Relaxed crystal structures

Na2BaSiO4 (I-42m), relaxed in r2SCAN:
{"group": "I-42m", "cell": {"a": 5.681, "c": 6.969}, "sites": [["Na", "4d", 0, 0.5, 0.25], ["Ba", "2b", 0, 0, 0.5], ["Si", "2a", 0, 0, 0], ["O", "8i", 0.1691, 0.1691, 0.1338]]}

Na2RaSiO4 (I-42m), relaxed in r2SCAN:
{"group": "I-42m", "cell": {"a": 5.712, "c": 7.184}, "sites": [["Na", "4d", 0, 0.5, 0.25], ["Ra", "2b", 0, 0, 0.5], ["Si", "2a", 0, 0, 0], ["O", "8i", 0.1676, 0.1676, 0.1312]]}

Na2ZnSiO4 (I-42m), relaxed in r2SCAN:
{"group": "I-42m", "cell": {"a": 4.366, "c": 10.269}, "sites": [["Na", "4d", 0, 0.5, 0.25], ["Zn", "2b", 0, 0, 0.5], ["Si", "2a", 0, 0, 0], ["O", "8i", 0.2164, 0.2164, 0.0936]]}

Na2RaSiO4 (I-42m), relaxed in PBEsol:
{"group": "I-42m", "cell": {"a": 5.715, "c": 7.11}, "sites": [["Na", "4d", 0, 0.5, 0.25], ["Ra", "2b", 0, 0, 0.5], ["Si", "2a", 0, 0, 0], ["O", "8i", 0.1688, 0.1688, 0.1325]]}

Na2RaSiO4 (P21/m), relaxed in r2SCAN:
{"group": "P2_1/m", "cell": {"a": 5.844, "b": 5.722, "c": 7.249, "beta": 91.98}, "sites": [["Na", "2e", 0.8362, 0.25, 0.5356], ["Na", "2e", 0.8922, 0.25, 0.0585], ["Ra", "2e", 0.38, 0.25, 0.8144], ["Si", "2e", 0.3113, 0.25, 0.2737], ["O", "2e", 0.2147, 0.25, 0.4805], ["O", "2e", 0.5932, 0.25, 0.2665], ["O", "4f", 0.2172, 0.0179, 0.1596]]}

Na2RaSiO4 (P21), relaxed in r2SCAN:
{"group": "P2_1", "cell": {"a": 5.847, "b": 5.766, "c": 7.233, "beta": 91.69}, "sites": [["Na", "2a", 0.8421, 0.1916, 0.5291], ["Na", "2a", 0.8918, 0.24, 0.057], ["Ra", "2a", 0.3839, 0.2403, 0.8109], ["Si", "2a", 0.3116, 0.2407, 0.272], ["O", "2a", 0.2129, 0.2745, 0.4776], ["O", "2a", 0.5934, 0.2387, 0.267], ["O", "2a", 0.2155, 1.0014, 0.1727], ["O", "2a", 0.2214, 0.4609, 0.1431]]}
